Relaxed point defects in RbK3Cu12Se8 (Pm)

Each is one defect in a periodic cell, named by the atoms that it adds and removes. Nearby atoms may have rearranged, and its site needn't be the most stable one. Unless it was free, the lattice is the bulk crystal's, which may come from another functional.

One Se vacancy (Cu48K12Rb4Se31), relaxed in r2SCAN:
95
Lattice="3.224 8.0012 -7.8246 3.224 -8.0012 -7.8246 -11.9717 0 -7.9314" pbc="T T T"
Cu -5.786 -0.011 -20.296
Cu -2.753 -0.08 -19.473
Cu -6.263 -1.992 -18.688
Cu -6.115 2 -18.687
Cu 1.487 -0.068 -18.537
Se -4.756 -0.061 -18.118
Se -0.733 0.069 -17.687
K -2.999 -1.966 -16.133
K -3.032 2.004 -16.149
K 4.548 0.021 -16.019
Rb -6.706 -4.01 -15.351
Rb -6.796 0.004 -15.384
K 0.76 1.999 -15.388
Rb -6.798 3.998 -15.384
K 0.759 -1.976 -15.337
Se -1.715 -3.999 -13.853
Se -9.192 -2.012 -13.897
Se -1.547 0.006 -13.876
Se -9.187 2.001 -13.906
Se -1.55 3.999 -13.878
Se -9.194 6.015 -13.896
Se -9.056 -6.001 -13.839
Se 2.477 0.027 -13.295
Se 2.476 3.974 -13.29
Se 2.382 -3.998 -13.243
Se -5.133 -2.005 -13.163
Se -5.119 2 -13.177
Se -5.13 6.01 -13.161
Cu 3.897 -1.993 -12.675
Cu -3.621 -0.004 -12.735
Cu -3.62 4.003 -12.73
Cu 4.023 1.999 -12.647
Cu -9.011 -3.99 -12.471
Cu -3.645 -4.004 -12.483
Cu -9.235 -0.003 -12.51
Cu -1.425 2.003 -12.461
Cu -9.233 4.003 -12.513
Cu -1.933 -6.001 -12.396
Cu 0.183 -4.223 -12.352
Cu -1.512 -2.004 -12.439
Cu -1.513 6.005 -12.439
Cu -7.09 -5.997 -12.314
Cu 0.334 -0.068 -12.254
Cu 0.329 4.069 -12.256
Cu -7.35 -1.816 -12.233
Cu -7.338 2.001 -12.204
Cu -7.349 5.818 -12.233
Cu -5.975 -3.914 -11.644
Cu 1.676 -2.209 -11.453
Cu 1.771 2.003 -11.47
Cu -4.684 -5.999 -11.417
Cu -5.738 0.063 -11.39
Cu -5.737 3.939 -11.39
Cu 3.616 -4.025 -11.092
Cu 3.55 -0.012 -11.106
Cu -3.792 1.998 -11.102
Cu 3.561 4.014 -11.103
Cu -3.892 -1.906 -11.015
Cu -3.886 5.911 -11.01
Cu -9.485 -2.007 -10.861
Cu -9.49 2.003 -10.901
Cu -1.804 0.041 -10.804
Cu -1.805 3.963 -10.8
Cu -1.737 -3.934 -10.712
Se -0.373 -6.001 -10.358
Se -7.931 0.019 -10.393
Se -7.93 3.986 -10.393
Se -7.982 -3.937 -10.293
Se -0.361 -1.952 -10.269
Se -0.314 2.001 -10.297
Se -0.362 5.954 -10.267
Se -3.958 -4.064 -9.861
Se 3.659 2 -9.77
Se 3.62 -6.001 -9.676
Se 3.571 -2.011 -9.736
Se 3.573 6.014 -9.735
Se -3.911 0.034 -9.643
Se -3.914 3.966 -9.644
K -6.221 -2.027 -8.308
K -6.227 2.002 -8.337
K 1.323 -4.018 -8.196
K 1.332 0.017 -8.219
K 1.335 3.987 -8.217
K -2.464 -2.023 -7.513
Rb -9.93 0.008 -7.525
K -2.452 1.997 -7.491
Se -4.937 0.001 -6.025
Se -0.837 -0.008 -5.419
Cu 0.673 2 -4.904
Cu 0.679 -2.008 -4.847
Cu -6.868 0.004 -4.662
Cu -3.035 0.219 -4.524
Cu -1.547 -1.798 -3.628
Cu -1.432 2.001 -3.546
Cu 0.392 0.027 -3.268
